Relaxed point defects in Ba15Sc16Ir4O45 (P1)

Each is one defect in a periodic cell, named by the atoms that it adds and removes. Nearby atoms may have rearranged, and its site needn't be the most stable one. Unless it was free, the lattice is the bulk crystal's, which may come from another functional.

One O vacancy (Ba15Ir4O44Sc16, charge +2), loosely relaxed in r2SCAN:
79
Lattice="-9.9558 0.0025 -0.0055 3.316 -5.7478 -7.9193 1.6648 -8.6122 7.9175" pbc="T T T"
O -1.687 -5.739 -7.873
Sc 0.033 -5.672 -6.779
Ba -3.358 -5.718 -5.829
O 1.643 -5.666 -5.357
O -5.726 -7.2 -5.299
O -0.733 -4.272 -5.343
O -5.739 -4.241 -5.288
O -0.781 -7.095 -4.757
Sc -1.73 -8.765 -4.251
Sc -6.615 -5.752 -4.16
Sc 0.129 -5.533 -3.879
Sc -4.959 -8.606 -3.794
Sc -4.979 -2.863 -3.782
O -0.741 -9.818 -2.686
O -3.12 -8.423 -2.7
O -5.763 -10.131 -2.624
O -5.812 -7.146 -2.643
O 1.688 -5.873 -2.632
O -5.874 -4.337 -2.621
O -0.924 -4.347 -2.619
O -3.286 -2.835 -2.623
Ba -3.388 -11.613 -2.056
Ba 1.781 -8.711 -2.118
Ba -3.386 -5.723 -2.115
Ba -8.29 -2.807 -2.111
Ir 3.324 -11.502 -1.287
Sc -6.658 -5.776 -1.207
Sc -1.677 -2.9 -1.192
Sc -1.725 -8.733 -1.135
O 0.001 -8.557 -0.082
O -2.473 -7.168 -0.076
Ba -5.007 -2.887 -0.14
Ba -4.946 -14.307 -0.017
O -2.613 -13.003 0.018
O 2.505 -12.909 -0.033
Ba -0.016 -11.537 0.02
O -4.967 -11.406 -0.003
O -2.482 -10.122 -0.021
O 2.482 -10.111 -0.002
O -7.426 -7.226 0.002
O -4.951 -5.745 -0.035
O -7.509 -4.33 -0.029
O -2.507 -4.345 -0.01
O -0.021 -2.847 0.002
O -2.554 -1.468 0.046
O -7.423 -1.423 -0.019
Ba -4.977 -8.645 0.069
Ba -0.017 -5.721 0.184
Sc 1.649 -8.646 1.189
Ir -3.315 -5.775 1.228
Sc -8.299 -2.857 1.175
Ir -3.291 -11.487 1.291
Ba 3.421 -11.457 2.061
Ba -1.691 -8.595 2.109
Ba -6.594 -5.78 2.069
Ba -1.698 -2.897 2.129
O -4.112 -4.417 2.55
O -1.717 -11.513 2.604
O -4.068 -10.089 2.617
O 0.772 -9.95 2.624
O -6.688 -8.662 2.631
O 0.878 -7.205 2.598
O -4.107 -7.13 2.617
O -1.735 -5.767 2.613
O 0.78 -4.22 2.612
O -6.708 -2.984 2.564
Sc -0.01 -11.463 3.77
Sc -4.974 -8.601 3.789
Sc 0.024 -5.746 3.772
Sc 1.655 -8.63 4.133
Sc -3.293 -5.733 4.125
O 0.841 -10.141 5.293
O -4.167 -9.959 5.303
O -6.548 -8.602 5.302
O -4.183 -7.18 5.308
O 0.805 -7.139 5.293
O -1.567 -5.754 5.287
Ba -1.678 -8.59 5.801
Ir -4.95 -8.603 6.653

One Ba vacancy (Ba14Ir4O45Sc16, charge -2), loosely relaxed in r2SCAN:
79
Lattice="-9.9558 0.0025 -0.0055 3.316 -5.7478 -7.9193 1.6648 -8.6122 7.9175" pbc="T T T"
Sc 0.007 -5.736 -6.712
Ba -3.36 -5.701 -5.833
O -5.769 -7.213 -5.312
O -0.778 -7.127 -5.282
O 1.605 -5.716 -5.302
O -0.823 -4.338 -5.319
O -5.771 -4.225 -5.292
Sc -1.659 -8.607 -4.173
Sc -6.638 -5.757 -4.162
Sc -4.975 -8.623 -3.828
Sc 0.013 -5.732 -3.752
Sc -5.01 -2.868 -3.751
O -5.849 -10.13 -2.641
O -0.814 -9.999 -2.617
O -3.26 -8.67 -2.641
O -5.818 -7.178 -2.634
O -0.883 -7.225 -2.614
O 1.722 -5.915 -2.622
O -5.748 -4.421 -2.641
O -0.959 -4.311 -2.641
O -3.302 -2.865 -2.62
Ba 1.702 -8.663 -2.105
Ba -3.333 -5.746 -2.11
Ba -3.371 -11.508 -2.048
Ir 3.309 -11.502 -1.27
Sc -1.662 -8.617 -1.218
Sc -6.656 -5.702 -1.237
Sc -1.613 -2.877 -1.226
Ba -5.06 -2.835 -0.188
Ba 0.02 -5.69 -0.093
O -0.024 -14.328 0.012
O -2.597 -12.96 0.003
O 2.516 -12.9 0.018
Ba -0.024 -11.525 -0.002
O -4.988 -11.371 0.021
O -2.474 -10.075 -0.001
O 2.48 -10.111 0.013
Ba -4.972 -8.642 0.001
O 0.004 -8.613 -0.002
O -7.424 -7.212 -0.004
O -2.513 -7.17 -0.016
O -4.947 -5.747 -0.02
O -2.501 -4.341 -0.023
O -7.413 -1.352 0.024
O -2.526 -1.45 -0.008
O -7.443 -4.361 0.056
O -0.062 -2.857 0.068
Sc -8.276 -2.833 1.063
Sc 1.675 -8.642 1.202
Ir -3.303 -11.464 1.292
Ir -3.319 -5.746 1.252
Ba -1.687 -8.598 2.081
Ba -6.583 -5.731 2.089
Ba -1.689 -2.904 2.097
Ba 3.382 -11.513 2.179
O -1.731 -11.465 2.621
O -4.086 -10.084 2.622
O 0.863 -10.012 2.625
O -6.673 -8.648 2.622
O 0.87 -7.254 2.629
O -4.109 -7.126 2.626
O -1.727 -5.751 2.622
O -4.113 -4.385 2.627
O 0.867 -4.264 2.608
O -6.678 -2.846 2.607
Sc 0.027 -5.748 3.749
Sc 0.001 -11.484 3.777
Sc -4.983 -8.614 3.812
Sc -3.314 -5.738 4.138
Sc 1.682 -8.648 4.155
O 0.693 -10.029 5.295
O -4.098 -9.915 5.312
O -6.555 -8.5 5.296
O -4.17 -7.199 5.299
O 0.817 -7.116 5.296
O -1.574 -5.771 5.296
Ba -1.65 -8.577 5.831
Ir -4.959 -8.591 6.641
Ba -8.216 -8.609 7.756

One Sc vacancy (Ba15Ir4O45Sc15, charge -3), relaxed in r2SCAN:
79
Lattice="-9.9558 0.0025 -0.0055 3.316 -5.7478 -7.9193 1.6648 -8.6122 7.9175" pbc="T T T"
Sc -0.028 -5.72 -6.726
Ba -3.34 -5.714 -5.843
O -0.8 -7.134 -5.367
O -5.835 -7.238 -5.321
O 1.609 -5.712 -5.321
O -0.833 -4.343 -5.307
O -5.767 -4.294 -5.217
Sc -6.65 -5.763 -4.139
Sc -1.672 -8.616 -3.938
Sc -5.015 -8.625 -3.813
Sc 0.015 -5.721 -3.806
Sc -4.968 -2.898 -3.73
O -0.795 -10.09 -2.686
O -3.361 -8.658 -2.719
O -0.826 -7.152 -2.727
O -5.878 -10.117 -2.647
O -5.801 -7.115 -2.636
O 1.726 -5.77 -2.617
O -5.87 -4.318 -2.58
O -0.817 -4.219 -2.634
O -3.252 -2.839 -2.631
Ba -3.212 -5.945 -2.067
Ba -8.274 -2.858 -2.097
Ba -3.245 -11.354 -2.047
Ba 1.452 -8.65 -2.04
Ir 3.309 -11.497 -1.286
Sc -6.602 -5.758 -1.198
Sc -1.674 -2.882 -1.203
Ba -4.803 -8.657 -0.151
Ba -0.118 -11.371 -0.147
Ba -0.1 -5.912 -0.069
O -0.028 -14.32 -0.006
O -2.573 -12.962 -0.02
O 2.518 -12.906 -0.007
O -4.968 -11.425 -0.016
O 2.516 -10.104 -0.005
O -7.406 -7.188 0.012
O -2.546 -7.098 0.046
O -4.943 -5.718 -0.007
O -7.468 -4.31 -0.01
O -2.502 -4.325 -0.012
O -0.007 -2.853 -0.01
O -7.446 -1.413 -0.008
O -2.515 -1.432 -0.01
O -2.531 -10.169 0.074
O 0.106 -8.623 0.117
Ba -4.971 -2.881 0.149
Sc 1.732 -8.65 1.207
Sc -8.297 -2.872 1.192
Ir -3.322 -11.523 1.323
Ir -3.334 -5.707 1.271
Ba -1.695 -8.62 1.896
Ba 3.389 -11.489 2.058
Ba -6.585 -5.74 2.104
Ba -1.694 -2.892 2.094
O -1.732 -11.52 2.626
O 0.924 -7.222 2.649
O -4.139 -7.115 2.599
O -1.709 -5.711 2.598
O -4.141 -4.317 2.636
O 0.854 -4.276 2.594
O -6.692 -2.844 2.567
O -4.101 -10.141 2.65
O 0.922 -10.016 2.682
O -6.647 -8.634 2.668
Sc 0.012 -11.475 3.765
Sc -4.955 -8.614 3.775
Sc 0.019 -5.754 3.759
Sc -3.314 -5.741 4.08
Sc 1.679 -8.607 4.158
O 0.804 -10.058 5.341
O -4.162 -9.974 5.31
O -6.552 -8.637 5.31
O -4.171 -7.246 5.282
O 0.812 -7.127 5.31
O -1.58 -5.784 5.288
Ba -1.677 -8.579 5.816
Ir -4.961 -8.619 6.642
Ba -8.263 -8.527 7.832

One Sc vacancy (Ba15Ir4O45Sc15, charge -2, atomic moments summing to 0.9 μB), loosely relaxed in r2SCAN:
79
Lattice="-9.9558 0.0025 -0.0055 3.316 -5.7478 -7.9193 1.6648 -8.6122 7.9175" pbc="T T T"
Sc -0.029 -5.721 -6.726
Ba -3.323 -5.741 -5.823
O -0.802 -7.13 -5.368
O -5.833 -7.233 -5.326
O 1.612 -5.703 -5.327
O -5.738 -4.279 -5.256
O -0.829 -4.338 -5.309
Sc -6.647 -5.759 -4.151
Sc -1.672 -8.617 -3.933
Sc -5.009 -8.623 -3.814
Sc 0.013 -5.724 -3.805
Sc -4.962 -2.893 -3.708
O -0.807 -10.094 -2.686
O -3.357 -8.664 -2.714
O -0.826 -7.158 -2.724
O -5.872 -10.118 -2.644
O -5.791 -7.104 -2.643
O 1.73 -5.777 -2.627
O -5.882 -4.314 -2.61
O -0.826 -4.223 -2.633
O -3.253 -2.84 -2.64
Ba -3.259 -11.347 -2.056
Ba -3.206 -5.956 -2.067
Ba -8.287 -2.862 -2.097
Ba 1.452 -8.645 -2.035
Ir 3.315 -11.496 -1.286
Sc -6.606 -5.755 -1.206
Sc -1.678 -2.888 -1.2
Ba -4.837 -8.644 -0.157
Ba -0.081 -11.365 -0.14
Ba -0.09 -5.907 -0.077
O -0.039 -14.305 -0.001
O -2.603 -12.958 -0.003
O 2.509 -12.9 -0.015
O -4.956 -11.455 -0.01
O 2.529 -10.105 0
O -7.402 -7.187 0.008
O -4.941 -5.719 -0.011
O -7.466 -4.307 -0.015
O -2.515 -4.334 0.002
O -0.013 -2.859 -0.011
O -7.444 -1.407 -0.012
O -2.521 -1.433 -0.014
O -2.558 -10.165 0.117
O 0.101 -8.63 0.123
O -2.556 -7.113 0.063
Ba -4.973 -2.88 0.166
Sc 1.735 -8.648 1.205
Sc -8.3 -2.872 1.189
Ir -3.311 -11.524 1.302
Ir -3.333 -5.722 1.272
Ba -1.653 -8.591 1.933
Ba 3.375 -11.497 2.055
Ba -6.587 -5.733 2.103
Ba -1.69 -2.889 2.098
O -1.738 -11.515 2.609
O -4.07 -10.16 2.623
O 0.93 -7.22 2.649
O -4.122 -7.122 2.597
O -1.71 -5.727 2.605
O -4.126 -4.322 2.625
O 0.854 -4.273 2.595
O -6.691 -2.839 2.565
O 0.922 -10.016 2.681
O -6.639 -8.644 2.665
Sc 0.017 -11.476 3.764
Sc -4.958 -8.609 3.768
Sc 0.023 -5.751 3.758
Sc -3.309 -5.74 4.094
Sc 1.678 -8.607 4.157
O 0.802 -10.062 5.342
O -4.18 -9.957 5.314
O -6.553 -8.623 5.31
O -4.188 -7.241 5.287
O 0.811 -7.126 5.311
O -1.578 -5.779 5.302
Ba -1.679 -8.578 5.815
Ir -4.975 -8.603 6.65
Ba 1.66 -8.564 7.822

One Ir vacancy (Ba15Ir3O45Sc16, charge -3), loosely relaxed in r2SCAN:
79
Lattice="-9.9558 0.0025 -0.0055 3.316 -5.7478 -7.9193 1.6648 -8.6122 7.9175" pbc="T T T"
O -1.691 -5.747 -7.919
Sc -0.02 -5.714 -6.718
Ba -3.44 -5.527 -5.858
O -5.789 -7.256 -5.284
O -0.753 -7.162 -5.335
O 1.598 -5.73 -5.302
O -0.847 -4.386 -5.284
O -5.807 -4.337 -5.194
Sc -1.663 -8.593 -4.195
Sc -6.651 -5.772 -4.122
Sc -4.972 -8.635 -3.771
Sc 0.015 -5.728 -3.766
O -5.871 -10.122 -2.651
O -0.812 -9.955 -2.674
O -3.263 -8.578 -2.667
O -0.883 -7.178 -2.677
O -5.834 -7.174 -2.609
O 1.716 -5.786 -2.592
O -5.832 -4.358 -2.568
O -0.787 -4.235 -2.593
O -3.259 -2.889 -2.567
Ba 1.696 -8.674 -2.071
Ba -3.339 -5.721 -2.124
Ba -8.258 -2.843 -2.107
Ba -3.346 -11.512 -1.937
Ir 3.242 -11.48 -1.304
Sc -1.654 -8.57 -1.243
Sc -6.606 -5.763 -1.194
Sc -1.655 -2.849 -1.2
O -2.443 -13.01 -0.065
O -5.113 -11.496 -0.092
O -2.446 -9.97 -0.131
Ba -4.977 -2.838 -0.144
Ba -4.9 -14.203 0.031
O 2.459 -12.883 -0.004
O 2.486 -10.084 0.01
O 0.022 -8.593 -0.016
O -7.446 -7.189 0.029
O -2.489 -7.119 -0.038
O -4.941 -5.748 -0.013
O -7.457 -4.312 0.004
O -2.5 -4.324 -0.019
O 0.011 -2.874 0.016
O -7.444 -1.418 0.002
O -2.489 -1.419 0.007
Ba -0.162 -11.504 0.062
Ba -4.888 -8.768 0.104
Ba -0.021 -5.755 0.073
Sc 1.667 -8.649 1.212
Ir -3.314 -5.737 1.243
Sc -8.275 -2.844 1.2
Ba -1.794 -8.798 2.027
Ba 3.553 -11.503 2.062
Ba -6.573 -5.75 2.116
Ba -1.685 -2.875 2.073
O -6.695 -8.579 2.646
O 0.857 -7.225 2.61
O -4.109 -7.115 2.608
O -1.721 -5.719 2.572
O -4.118 -4.366 2.591
O 0.855 -4.278 2.597
O -6.687 -2.905 2.602
O -1.615 -11.447 2.72
O -4.165 -10.013 2.683
O 0.884 -9.985 2.655
Sc 0.047 -11.476 3.799
Sc -4.982 -8.608 3.824
Sc -0.013 -5.758 3.752
Sc -3.3 -11.484 3.936
Sc -3.344 -5.734 4.112
Sc 1.654 -8.603 4.153
O -1.644 -5.747 5.212
O 0.811 -10.06 5.334
O -4.148 -10.04 5.276
O -6.59 -8.642 5.327
O -4.16 -7.229 5.313
O 0.746 -7.128 5.289
Ba -1.684 -8.579 5.829
Ir -4.962 -8.653 6.632

One Ir vacancy (Ba15Ir3O45Sc16, charge -2, atomic moments summing to 0.9 μB), loosely relaxed in r2SCAN:
79
Lattice="-9.9558 0.0025 -0.0055 3.316 -5.7478 -7.9193 1.6648 -8.6122 7.9175" pbc="T T T"
Sc -0.022 -5.717 -6.716
Ba -3.441 -5.539 -5.86
O -5.786 -7.25 -5.288
O -0.763 -7.157 -5.344
O 1.594 -5.723 -5.312
O -0.859 -4.39 -5.297
O -5.797 -4.345 -5.189
Sc -1.661 -8.59 -4.195
Sc -6.656 -5.774 -4.122
Sc -4.959 -2.882 -3.974
Sc -4.975 -8.629 -3.773
Sc 0.013 -5.729 -3.77
O -0.816 -9.956 -2.67
O -3.264 -8.58 -2.667
O -0.88 -7.181 -2.679
O -5.855 -10.134 -2.644
O -5.83 -7.171 -2.608
O 1.715 -5.778 -2.592
O -5.834 -4.349 -2.565
O -0.791 -4.234 -2.6
O -3.259 -2.876 -2.571
Ba 1.692 -8.656 -2.098
Ba -3.337 -5.723 -2.111
Ba -8.266 -2.862 -2.104
Ba -3.335 -11.475 -1.969
Ir 3.252 -11.489 -1.301
Sc -1.653 -8.567 -1.241
Sc -6.603 -5.763 -1.194
Sc -1.659 -2.853 -1.203
O -2.454 -13.032 -0.106
O -5.115 -11.518 -0.114
O -2.453 -9.972 -0.133
Ba -4.974 -2.863 -0.125
Ba -4.927 -14.231 0.038
O 2.452 -12.883 -0.011
O 2.477 -10.1 -0.01
O 0.025 -8.603 -0.014
O -7.441 -7.2 0.028
O -2.488 -7.123 -0.031
O -4.935 -5.755 -0.009
O -7.46 -4.311 0.003
O -2.499 -4.324 -0.013
O 0.006 -2.87 0.017
O -7.452 -1.407 -0.002
O -2.493 -1.413 0.004
Ba -0.155 -11.492 0.084
Ba -4.888 -8.742 0.072
Ba -0.022 -5.756 0.059
Sc 1.663 -8.648 1.212
Ir -3.31 -5.739 1.249
Sc -8.278 -2.848 1.2
Ba -1.796 -8.802 2.034
Ba 3.556 -11.514 2.061
Ba -6.576 -5.746 2.099
Ba -1.688 -2.877 2.089
O 0.866 -7.23 2.622
O -4.107 -7.114 2.613
O -1.724 -5.722 2.588
O -4.118 -4.371 2.597
O 0.854 -4.276 2.599
O -6.69 -2.896 2.602
O -1.62 -11.464 2.717
O -4.177 -10.029 2.722
O 0.881 -9.985 2.654
O -6.695 -8.599 2.659
Sc -0.008 -5.753 3.739
Sc 0.045 -11.478 3.797
Sc -4.976 -8.587 3.804
Sc -3.337 -5.724 4.123
Sc 1.654 -8.608 4.152
O -1.63 -5.733 5.238
O 0.821 -10.055 5.336
O -4.139 -9.999 5.327
O -6.569 -8.62 5.349
O -4.169 -7.219 5.323
O 0.763 -7.115 5.304
Ba -1.661 -8.582 5.809
Ir -4.969 -8.64 6.638
O -3.361 -8.628 7.881

One interstitial O atom (Ba15Ir4O46Sc16, charge -2), loosely relaxed in r2SCAN:
81
Lattice="-9.9558 0.0025 -0.0055 3.316 -5.7478 -7.9193 1.6648 -8.6122 7.9175" pbc="T T T"
O -1.69 -5.737 -7.892
Sc -0.007 -5.742 -6.702
Ba -3.354 -5.668 -5.829
O -5.768 -7.219 -5.267
O -0.767 -7.177 -5.298
O 1.611 -5.733 -5.292
O -0.899 -4.425 -5.304
O -5.734 -4.254 -5.288
Sc -1.655 -8.616 -4.153
Sc -6.637 -5.748 -4.147
Sc -4.976 -8.624 -3.768
Sc -4.926 -2.881 -3.762
Sc 0.005 -5.727 -3.741
O -5.871 -10.109 -2.634
O -0.822 -10 -2.626
O -3.272 -8.661 -2.627
O -5.813 -7.151 -2.61
O -0.904 -7.217 -2.636
O 1.728 -5.805 -2.599
O -5.829 -4.367 -2.621
O -3.278 -2.932 -2.592
O -0.852 -4.301 -2.534
Ba -3.325 -11.544 -2.141
Ba 1.68 -8.668 -2.116
Ba -3.306 -5.72 -2.104
Ba -8.166 -2.877 -2.042
Ir 3.307 -11.511 -1.303
Sc -1.681 -8.619 -1.214
Sc -6.612 -5.768 -1.189
Sc -1.679 -2.859 -1.194
O -4.868 -11.391 -0.177
O -0.001 -8.547 -0.073
O -2.57 -12.954 -0.032
O 2.503 -12.95 -0.04
Ba -0.037 -11.509 0.039
O -2.457 -10.091 -0.01
O 2.438 -10.113 -0.019
Ba -4.979 -8.677 -0.012
O -7.426 -7.223 -0.033
O -2.537 -7.167 -0.027
O -4.941 -5.749 -0.008
Ba -0.026 -5.739 0.017
O -2.503 -4.352 0.019
O -0.007 -2.839 0.044
O -7.413 -1.392 0.044
O -7.454 -4.363 0.083
Ba -4.968 -2.869 0.058
O -2.567 -1.494 0.071
Sc 1.63 -8.634 1.197
Sc -8.285 -2.842 1.211
Ir -3.289 -11.48 1.27
Ir -3.328 -5.759 1.268
Ba 3.515 -11.572 1.964
Ba -1.74 -8.595 2.097
Ba -6.613 -5.791 2.116
Ba -1.666 -2.899 2.121
O 0.489 -9.799 2.501
O 0.918 -7.143 2.532
O -1.743 -11.517 2.63
O -4.062 -10.095 2.612
O -6.661 -8.596 2.552
O -4.139 -7.119 2.637
O -1.736 -5.744 2.625
O -4.115 -4.382 2.62
O 0.854 -4.234 2.629
O -6.672 -2.862 2.626
Sc 0.04 -5.778 3.749
Sc 0.24 -11.437 3.778
Sc -5.001 -8.633 3.765
O 2.22 -10.875 3.905
Sc 1.721 -8.86 4.121
Sc -3.319 -5.75 4.141
O 0.84 -7.096 5.241
O -4.151 -9.973 5.299
O -6.543 -8.58 5.315
O -4.188 -7.24 5.283
O -1.598 -5.781 5.293
O 0.556 -9.899 5.512
Ba -1.687 -8.579 5.81
Ir -4.944 -8.616 6.651
Ba -8.259 -8.549 7.755

One interstitial Ba atom (Ba16Ir4O45Sc16, charge +2), loosely relaxed in r2SCAN:
81
Lattice="-9.9558 0.0025 -0.0055 3.316 -5.7478 -7.9193 1.6648 -8.6122 7.9175" pbc="T T T"
Sc 0.018 -5.635 -6.966
Ba -3.356 -5.662 -5.895
O 1.607 -5.473 -5.615
O -0.784 -7.168 -5.531
O -0.935 -4.342 -5.518
O -5.83 -7.245 -5.447
O -3.365 -8.525 -5.317
O -5.663 -4.218 -5.348
Sc -6.634 -5.769 -4.334
Sc -1.671 -8.583 -4.162
Sc -0.079 -5.819 -4.244
Sc -4.906 -8.543 -3.802
Sc -5.03 -2.88 -3.78
O 1.711 -6.676 -3.476
O -0.732 -4.186 -2.887
O -0.969 -7.096 -2.782
O -6.367 -4.274 -2.758
O -5.5 -6.88 -2.746
O -0.778 -9.904 -2.576
O -3.21 -8.656 -2.642
O -3.304 -3.001 -2.645
O 1.729 -11.497 -2.515
O -5.788 -9.977 -2.541
Ba -3.121 -5.719 -2.155
Ba -8.227 -2.407 -2.159
Ba -3.314 -11.453 -2.065
Ba 1.687 -8.81 -2.118
Ba 0.936 -5.44 -1.578
Ir 3.341 -11.413 -1.238
Sc -1.636 -8.525 -1.204
Sc -6.218 -5.736 -1.191
Sc -1.632 -2.871 -1.248
O 2.475 -12.814 -0.121
O -7.318 -7.12 -0.132
O 0.083 -3.084 -0.12
O -2.406 -1.385 -0.125
Ba -4.93 -14.199 -0.045
O -2.43 -12.84 -0.016
O -4.951 -11.534 0.015
Ba -0.027 -11.478 -0.025
O -2.457 -9.987 -0.016
Ba -4.91 -8.68 0.012
O 0.044 -8.385 -0.014
O -2.504 -7.111 0.036
O -4.771 -5.696 0.012
O -7.276 -4.283 -0.02
O -2.48 -4.28 0.017
O -7.442 -1.341 -0.011
O 2.534 -10.038 0.053
Ba -4.921 -2.774 0.056
Ba -0.359 -5.783 0.967
Sc -8.25 -2.855 1.134
Sc 1.719 -8.57 1.162
Ir -3.272 -11.403 1.271
Ir -3.289 -5.681 1.33
Ba 3.379 -11.456 2.086
Ba -1.721 -8.689 2.112
Ba -6.578 -5.701 2.095
Ba -1.653 -2.704 2.107
O -1.739 -11.367 2.622
O -4.121 -10.085 2.622
O 0.868 -9.935 2.563
O -6.678 -8.519 2.598
O -4.085 -7.077 2.624
O -4.17 -4.357 2.649
O 0.844 -7.183 2.729
O 0.928 -4.254 2.7
O -1.804 -5.597 2.865
Sc 0.028 -11.448 3.674
Sc -4.969 -8.526 3.742
Sc 0.067 -5.67 4.023
Sc 1.645 -8.547 4.112
Sc -3.36 -5.68 4.215
O 0.78 -10.048 5.242
O -6.558 -8.473 5.243
O -4.137 -9.896 5.264
O -4.186 -7.172 5.3
O 0.853 -7.067 5.383
Ba -1.649 -8.569 5.704
Ir -4.957 -8.544 6.605
O -3.326 -8.588 7.791

One interstitial Sc atom (Ba15Ir4O45Sc17, charge +3), loosely relaxed in r2SCAN:
81
Lattice="-9.9558 0.0025 -0.0055 3.316 -5.7478 -7.9193 1.6648 -8.6122 7.9175" pbc="T T T"
Sc -0.134 -5.704 -6.672
Sc 2.663 -6.749 -6.635
Ba -3.393 -5.67 -5.871
O -3.438 -8.526 -5.257
O -5.963 -7.264 -5.279
O -0.787 -7.182 -5.288
O 1.599 -5.823 -5.264
O -5.806 -4.319 -5.336
O -0.818 -4.388 -5.23
Sc -1.71 -8.596 -4.132
Sc -6.628 -5.688 -3.971
Sc -4.96 -2.868 -3.759
Sc -5.012 -8.638 -3.733
Sc -0.027 -5.749 -3.695
O -5.885 -10.109 -2.629
O -0.818 -9.996 -2.623
O -3.285 -8.654 -2.607
O -0.906 -7.212 -2.599
O -5.794 -7.089 -2.631
O 1.727 -5.715 -2.597
O -5.833 -4.322 -2.588
O -3.255 -2.788 -2.563
O -0.825 -4.226 -2.538
Ba -3.214 -11.337 -2.196
Ba 1.679 -8.654 -2.111
Ba -3.311 -5.751 -2.095
Ba -8.29 -2.825 -2.101
Ir 3.314 -11.501 -1.298
Sc -1.664 -8.603 -1.176
Sc -1.661 -2.868 -1.18
Sc -6.619 -5.755 -1.137
O -2.348 -12.768 -0.144
Ba -0.006 -11.486 -0.054
O -4.875 -11.351 -0.141
O 2.58 -12.966 0.02
O -2.477 -10.073 0.029
O 2.504 -10.122 -0.036
Ba -4.948 -8.653 0.011
O 0.006 -8.62 -0.021
O -2.507 -7.16 -0.001
O 2.497 -7.208 -0.009
Ba -0.021 -5.801 0.044
O -4.962 -5.725 0.003
O -7.496 -4.291 0.002
O -2.523 -4.336 0.002
Ba -5.005 -2.869 -0.043
O -7.508 -1.375 0.005
O -5.005 -0.042 -0.012
O -0.07 -2.662 0.182
O -2.36 -1.41 0.205
Sc 1.674 -8.683 1.139
Sc -8.246 -2.903 1.232
Ir -3.298 -11.509 1.267
Ir -3.363 -5.796 1.26
Ba 3.402 -11.508 2.033
Ba -1.685 -8.654 2.105
Ba -6.619 -5.813 2.112
Ba -1.944 -3.32 2.263
O -1.746 -11.536 2.648
O -4.103 -10.168 2.609
O 0.844 -10.032 2.611
O -6.68 -8.687 2.573
O 0.86 -7.272 2.567
O -4.145 -7.168 2.58
O -1.769 -5.873 2.639
O 0.834 -4.285 2.605
O -4.241 -4.47 2.656
Sc -4.959 -8.649 3.727
Sc 0.023 -5.785 3.746
Sc 0.012 -11.477 3.791
Sc 1.664 -8.65 3.996
Sc -3.337 -5.809 4.168
O -6.504 -8.563 5.201
O 0.849 -7.084 5.204
O 0.844 -10.057 5.315
O -4.195 -10.01 5.292
O -4.115 -7.295 5.283
O -1.577 -5.771 5.288
Ba -1.638 -8.56 5.835
Ir -4.942 -8.628 6.62
Ba -7.979 -8.147 7.183

One interstitial Sc atom (Ba15Ir4O45Sc17, charge +2, atomic moments summing to 0.8 μB), loosely relaxed in r2SCAN:
81
Lattice="-9.9558 0.0025 -0.0055 3.316 -5.7478 -7.9193 1.6648 -8.6122 7.9175" pbc="T T T"
Sc -0.12 -5.701 -6.686
Sc 2.613 -6.872 -6.614
Ba -3.404 -5.665 -5.874
O -3.422 -8.553 -5.267
O -5.875 -7.229 -5.266
O -0.775 -7.19 -5.291
O 1.604 -5.727 -5.27
O -5.757 -4.249 -5.271
O -0.849 -4.396 -5.242
Sc -1.712 -8.601 -4.135
Sc -6.622 -5.674 -4.003
Sc -4.963 -2.865 -3.751
Sc -5.006 -8.624 -3.747
Sc -0.016 -5.75 -3.717
O 1.731 -11.492 -2.637
O -5.876 -10.106 -2.643
O -0.815 -9.993 -2.633
O -3.278 -8.64 -2.613
O -0.897 -7.214 -2.604
O -5.802 -7.094 -2.624
O 1.726 -5.731 -2.601
O -5.838 -4.32 -2.576
O -0.817 -4.234 -2.555
O -3.256 -2.825 -2.573
Ba -3.228 -11.342 -2.177
Ba 1.684 -8.637 -2.102
Ba -3.312 -5.745 -2.108
Ba -8.292 -2.815 -2.092
Ir 3.305 -11.483 -1.304
Sc -1.655 -8.598 -1.182
Sc -6.624 -5.747 -1.153
Sc -1.67 -2.884 -1.172
O -2.301 -12.751 -0.119
Ba 0.019 -11.475 -0.052
O -4.896 -11.278 -0.114
O 2.525 -12.924 0.007
O -2.478 -10.061 0.011
O 2.515 -10.096 -0.037
Ba -4.945 -8.635 0.013
O 0.01 -8.613 -0.018
O -2.505 -7.159 -0.012
O 2.497 -7.203 -0.007
Ba -0.023 -5.781 0.037
O -4.965 -5.73 -0.004
O -2.532 -4.361 0
O -7.494 -4.299 0.004
Ba -5.002 -2.868 -0.04
O -7.48 -1.389 -0.004
O -5.007 -0.035 -0.01
O -0.064 -2.758 0.154
O -2.421 -1.437 0.155
Sc 1.678 -8.676 1.154
Sc -8.24 -2.897 1.223
Ir -3.281 -11.484 1.267
Ir -3.374 -5.816 1.258
Ba 3.421 -11.515 2.032
Ba -1.676 -8.663 2.093
Ba -6.639 -5.806 2.105
Ba -1.99 -3.391 2.315
O -1.737 -11.505 2.642
O -4.095 -10.152 2.609
O 0.86 -10.036 2.618
O -6.68 -8.683 2.575
O 0.872 -7.272 2.573
O -4.156 -7.183 2.578
O -1.769 -5.946 2.632
O 0.831 -4.284 2.603
O -4.294 -4.508 2.652
Sc -4.963 -8.655 3.73
Sc 0.02 -5.792 3.745
Sc 0.01 -11.484 3.793
Sc 1.667 -8.653 4.031
Sc -3.345 -5.816 4.16
O -6.5 -8.614 5.197
O 0.799 -7.098 5.203
O 0.831 -10.076 5.309
O -4.183 -10.005 5.306
O -4.125 -7.283 5.278
Ba -1.625 -8.574 5.844
Ir -4.938 -8.617 6.62
Ba -7.953 -8.071 7.252
